Relaxed structures: Fm-3m Pt(111) on I4/mmm TiAl3(112)

4 cells of Pt(111) on 1 of TiAl3(112), with [1-21] along [11-1]; the film is strained by +4.9% and −3.0% in the plane and −1.1% along its normal. The learned potential PET-MAD placed the film on the substrate, for up to three pairs of terminations. DFT then relaxed up to 6 Å on each side of the interface, with the rest of the substrate held and the rest of the film rigid, and the same atoms of each slab alone.

The interface (Al18Pt24Ti6), relaxed in r2SCAN+rVV10:
48
Lattice="5.0545 0 0 0 5.3961 0 0 0 38.4" pbc="T T F"
Al 2.72 0.004 6.846
Al 0.319 1.389 6.899
Al 0.317 4.015 6.9
Ti 2.913 2.7 6.953
Ti 4.329 0.001 9.142
Al 1.809 1.349 9.17
Al 4.361 2.699 9.206
Al 1.81 4.047 9.171
Al 0.734 0 11.452
Al 3.261 1.349 11.452
Ti 0.734 2.698 11.452
Al 3.261 4.047 11.452
Ti 2.174 0 13.733
Al 4.701 1.349 13.733
Al 2.174 2.698 13.733
Al 4.701 4.047 13.733
Al 3.594 0 15.997
Al 1.086 1.351 16.021
Ti 3.619 2.698 16.029
Al 1.087 4.045 16.021
Ti 5.053 0 18.216
Al 2.573 1.348 18.299
Al 2.573 4.047 18.3
Al 0.024 2.698 18.351
Pt 4.177 1.336 20.342
Pt 1.674 2.697 20.267
Pt 4.178 4.057 20.342
Pt 1.62 5.395 20.303
Pt 2.502 1.349 22.639
Pt 5.046 2.697 22.645
Pt 2.502 4.045 22.639
Pt 5.043 5.395 22.665
Pt 0.884 1.349 24.897
Pt 3.413 2.697 24.887
Pt 0.884 4.044 24.897
Pt 3.407 5.395 24.889
Pt 4.298 1.348 27.107
Pt 1.771 2.697 27.107
Pt 4.298 4.046 27.107
Pt 1.771 5.395 27.107
Pt 2.639 1.348 29.323
Pt 0.112 2.697 29.323
Pt 2.639 4.046 29.323
Pt 0.112 5.395 29.323
Pt 3.502 0.001 31.581
Pt 0.975 1.35 31.581
Pt 3.502 2.699 31.581
Pt 0.975 4.048 31.581

The strained slab of Fm-3m Pt(111) alone (Pt24), relaxed in r2SCAN+rVV10:
24
Lattice="5.0545 0 0 0 5.3961 0 0 0 25.6" pbc="T T F"
Pt 4.075 1.347 7.246
Pt 1.551 2.697 7.246
Pt 4.076 4.045 7.245
Pt 1.546 5.395 7.245
Pt 2.476 1.347 9.493
Pt 5.003 2.696 9.493
Pt 2.476 4.045 9.493
Pt 5.003 5.394 9.494
Pt 0.854 1.347 11.704
Pt 3.381 2.696 11.704
Pt 0.854 4.045 11.704
Pt 3.38 5.394 11.703
Pt 4.258 1.347 13.907
Pt 1.731 2.696 13.907
Pt 4.258 4.045 13.907
Pt 1.731 5.394 13.907
Pt 2.599 1.347 16.124
Pt 0.072 2.696 16.124
Pt 2.599 4.045 16.124
Pt 0.072 5.394 16.124
Pt 3.462 0 18.382
Pt 0.934 1.349 18.382
Pt 3.462 2.698 18.382
Pt 0.934 4.047 18.382
